Relaxed surfaces of CaSnBr4 (C2/m)

Miller indices refer to the conventional cell with roughly a = 15.7 Å, b = 4.3 Å, c = 7.6 Å, beta = 118.8°. A slab's termination, or an adsorbate's site, needn't be the most stable one. Unless it was free, the lattice is the bulk crystal's, which may come from another functional.

A (100) slab (8 Br, 2 Ca and 2 Sn atoms), relaxed in r2SCAN+rVV10:
12
Lattice="4.2498 0 0 0 7.4619 0 0 0 24.5001" pbc="T T F"
Br 0 2.519 7.475
Br 2.125 6.39 7.533
Ca 0 0.125 9.106
Sn 2.125 3.849 9.102
Br 2.125 1.316 10.686
Br 0 5.184 10.719
Br 0 2.716 13.814
Br 2.125 6.31 13.781
Sn 0 0.183 15.398
Ca 2.125 3.907 15.394
Br 2.125 1.513 17.025
Br 0 5.104 16.968

A (201) slab (32 Br, 8 Ca and 8 Sn atoms), relaxed in r2SCAN+rVV10:
48
Lattice="8.4996 0 0 2.1249 12.7662 0 0 0 29.8958" pbc="T T F"
Br 2.116 6.1 7.464
Br 6.377 6.376 7.543
Sn 2.118 3.384 7.924
Br 4.089 9.393 9.196
Br 8.647 9.398 9.228
Ca 4.321 6.507 9.431
Ca 8.421 6.503 9.443
Br 4.097 3.627 9.663
Br 8.644 3.619 9.667
Br 4.23 0.041 11.142
Br 2.147 12.688 11.151
Sn 2.13 9.657 11.279
Sn 6.362 9.829 11.291
Br 2.124 6.718 11.362
Br 6.367 6.839 11.467
Br 6.398 3.131 12.835
Br 2.103 3.142 12.934
Ca 2.123 0.246 13.128
Ca 6.381 0.258 13.084
Br 8.356 10.136 13.321
Br 4.398 10.135 13.376
Br 4.261 6.521 14.832
Br 8.484 6.452 14.826
Sn 4.263 3.513 14.928
Sn 8.487 3.49 14.967
Br 8.489 0.482 15.064
Br 4.265 0.551 15.07
Br 1.977 9.634 16.52
Br 6.518 9.633 16.575
Ca 6.369 6.745 16.811
Ca 2.127 6.757 16.768
Br 2.147 3.861 16.962
Br 6.351 3.872 17.061
Br 6.382 0.165 18.429
Br 2.125 0.285 18.534
Sn 8.512 9.941 18.604
Sn 4.245 10.112 18.616
Br 4.228 7.081 18.745
Br 8.519 6.962 18.753
Br 4.105 3.384 20.228
Br 8.652 3.376 20.232
Ca 4.328 0.5 20.453
Ca 8.428 0.496 20.465
Br 2.285 10.377 20.7
Br 6.227 10.371 20.667
Sn 2.131 3.619 21.972
Br 6.373 0.627 22.353
Br 2.133 0.903 22.431

A (40-1) slab (16 Br, 4 Ca and 4 Sn atoms), relaxed in r2SCAN+rVV10 with the first 8 atoms held:
24
Lattice="4.2498 0 0 2.1249 12.8714 0 0 0 29.2634" pbc="T T F"
Br 2.125 5.034 12.665
Br 2.125 10.886 12.911
Ca 4.25 12.695 13.71
Br 4.25 1.634 14.509
Br 4.25 7.485 14.755
Sn 2.125 9.433 15.521
Br 4.25 11.382 16.287
Br 2.125 4.362 16.533
Br 2.125 7.472 7.479
Sn 4.25 9.567 8.188
Br 2.125 11.169 9.201
Br 4.25 4.474 9.294
Ca 2.125 6.292 10.035
Br 4.25 8.233 10.664
Br 2.125 1.122 11.119
Sn 4.25 3.06 11.901
Ca 4.25 6.191 17.337
Br 2.125 7.985 18.126
Br 4.25 1.049 18.243
Sn 2.125 2.949 19.14
Br 4.25 4.894 19.923
Br 4.25 10.596 20.361
Ca 2.125 12.39 20.656
Br 2.125 1.291 21.668

A (100) slab (12 Br, 3 Ca and 3 Sn atoms), relaxed in r2SCAN+rVV10 with the first 6 atoms held:
18
Lattice="4.2498 0 0 0 7.4619 0 0 0 30.7484" pbc="T T F"
Br 0 2.717 13.797
Br 2.125 6.311 13.758
Sn 0 0.181 15.374
Ca 2.125 3.912 15.374
Br 2.125 1.512 16.99
Br 0 5.106 16.951
Br 0 2.519 7.475
Br 2.125 6.39 7.533
Ca 0 0.125 9.106
Sn 2.125 3.849 9.102
Br 2.125 1.316 10.686
Br 0 5.184 10.719
Br 0 2.639 20.03
Br 2.125 6.507 20.063
Ca 0 0.236 21.643
Sn 2.125 3.975 21.646
Br 2.125 1.433 23.216
Br 0 5.304 23.273
